Relaxed crystal structures

YNbCo4B4 (P4/mmm), relaxed in r2SCAN:
{"group": "P4/mmm", "cell": {"a": 3.457, "c": 8.883}, "sites": [["Y", "1a", 0, 0, 0], ["Nb", "1d", 0.5, 0.5, 0.5], ["Co", "4i", 0, 0.5, 0.2686], ["B", "2g", 0, 0, 0.3943], ["B", "2h", 0.5, 0.5, 0.1616]]}

CoIrB2 (Pmc21), relaxed in r2SCAN:
{"group": "Pmc2_1", "cell": {"a": 3.248, "b": 4.009, "c": 5.477}, "sites": [["Co", "2a", 0, 0.8702, 0.177], ["Ir", "2b", 0.5, 0.6345, 0.8149], ["B", "2a", 0, 0.3561, 0.0241], ["B", "2b", 0.5, 0.1205, 0.962]]}

VCoB (Pnma), relaxed in PBEsol:
{"group": "Pnma", "cell": {"a": 5.518, "b": 3.138, "c": 6.391}, "sites": [["V", "4c", 0.0253, 0.25, 0.6765], ["Co", "4c", 0.148, 0.25, 0.0618], ["B", "4c", 0.7692, 0.25, 0.1277]]}

ReCoB (Pnma), relaxed in PBEsol:
{"group": "Pnma", "cell": {"a": 5.552, "b": 3.274, "c": 6.419}, "sites": [["Re", "4c", 0.029, 0.25, 0.6717], ["Co", "4c", 0.1451, 0.25, 0.0565], ["B", "4c", 0.7692, 0.25, 0.1243]]}

Co2AlB2 (Cmmm), relaxed in PBEsol:
{"group": "Cmmm", "cell": {"a": 2.956, "b": 11.279, "c": 2.631}, "sites": [["Al", "2a", 0, 0, 0], ["Co", "4j", 0, 0.3543, 0.5], ["B", "4i", 0, 0.2069, 0]]}

Co2AlB2 (Cmmm), no spin, relaxed in r2SCAN:
{"group": "Cmmm", "cell": {"a": 2.93, "b": 11.181, "c": 2.696}, "sites": [["Al", "2a", 0, 0, 0], ["Co", "4j", 0, 0.3529, 0.5], ["B", "4i", 0, 0.2066, 0]]}

V2CoB (Cmcm), relaxed in PBEsol:
{"group": "Cmcm", "cell": {"a": 2.975, "b": 19.015, "c": 2.911}, "sites": [["V", "4c", 0, 0.4389, 0.25], ["V", "4c", 0, 0.2887, 0.25], ["Co", "4c", 0, 0.1413, 0.25], ["B", "4c", 0, 0.0258, 0.25]]}

WCrCo2B2 (Pmn21), relaxed in PBEsol:
{"group": "Pmn2_1", "cell": {"a": 3.158, "b": 5.582, "c": 6.407}, "sites": [["W", "2a", 0, 0.7751, 0.672], ["Cr", "2a", 0, 0.2778, 0.8288], ["Co", "2a", 0, 0.8935, 0.0605], ["Co", "2a", 0, 0.3973, 0.4442], ["B", "2a", 0, 0.5282, 0.1314], ["B", "2a", 0, 0.0133, 0.3732]]}
